Relaxed surfaces of Lu2Ge2O7 (C2/m)

Miller indices refer to the conventional cell with roughly a = 6.9 Å, b = 9.1 Å, c = 5.0 Å, beta = 102.6°. A slab's termination, or an adsorbate's site, needn't be the most stable one. Unless it was free, the lattice is the bulk crystal's, which may come from another functional.

A (20-1) slab (16 Ge, 16 Lu and 56 O atoms), relaxed in r2SCAN with the first 34 atoms held:
88
Lattice="7.0168 0 0 -2.517 13.8061 0 0 0 27.563" pbc="T T F"
O 4.812 1.839 11.997
O 3.554 8.742 11.997
Ge 3.472 2.957 12.076
Ge 2.213 9.86 12.076
Lu -0.049 2.299 12.241
Lu 3.488 6.539 12.241
Lu -1.307 9.202 12.241
Lu 2.229 13.442 12.241
Ge -0.033 5.881 12.407
Ge -1.291 12.784 12.407
O 6.902 0.096 12.486
O 5.643 6.999 12.486
O -0.39 4.299 13.069
O 1.459 6.516 13.069
O -1.648 11.202 13.069
O 0.201 13.419 13.069
O 3.208 3.177 13.781
O 1.95 10.08 13.781
O -0.21 2.055 14.494
O 3.699 6.741 14.494
O -1.469 8.958 14.494
O 2.441 13.644 14.494
O -0.485 6.258 15.077
O -1.744 13.161 15.077
Ge 6.45 0.473 15.156
Ge 5.191 7.376 15.156
Lu -0.551 4.055 15.322
Lu 1.671 6.718 15.322
Lu -1.81 10.958 15.322
Lu 0.412 13.621 15.322
Ge 2.945 3.397 15.487
Ge 1.686 10.3 15.487
O 1.605 4.515 15.566
O 0.346 11.418 15.566
O 5.484 0.253 7.839
O 5.863 5.028 8.526
O 0.703 7.209 8.543
O 1.908 0.203 8.589
O 0.525 11.293 8.607
O 4.651 11.632 8.595
O 1.769 4.415 8.656
Lu 2.639 12.137 8.893
Ge 0.424 5.56 9.008
Ge -0.872 12.363 9.038
O 3.921 2.563 9.125
O 2.651 9.528 9.143
Ge 5.205 1.307 9.175
Lu 1.685 2.146 9.191
Lu 3.941 4.73 9.211
Lu 0.487 9.164 9.205
Ge 3.835 8.525 9.809
O -0.363 2.063 9.924
O 3.581 6.834 10
O -1.554 9.007 10.017
O 2.114 13.76 10.189
O 0.491 5.479 10.793
O -0.791 12.238 10.816
O 1.976 2.379 11.367
O 3.833 4.544 11.397
O 0.756 9.143 11.397
O 2.574 11.393 11.359
O 2.584 1.864 16.204
O 4.403 4.113 16.166
O 1.325 8.712 16.166
O 3.182 10.878 16.196
O 5.949 1.019 16.747
O 4.668 7.777 16.77
O 0.527 13.303 17.374
O -0.305 4.25 17.546
O 1.577 6.423 17.563
O -1.495 11.194 17.639
Ge 1.323 4.732 17.754
O 2.508 3.729 18.42
Lu 4.671 4.092 18.358
Lu 1.217 8.526 18.352
O 1.238 10.694 18.438
Lu 3.473 11.111 18.372
Ge -0.047 11.95 18.388
Ge 6.03 0.894 18.525
Ge 4.734 7.697 18.555
Lu 2.52 1.12 18.67
O 3.389 8.842 18.907
O 0.508 1.625 18.968
O 4.634 1.964 18.955
O 4.455 6.048 19.02
O -0.705 8.229 19.037
O 3.25 13.053 18.974
O -0.326 13.004 19.724
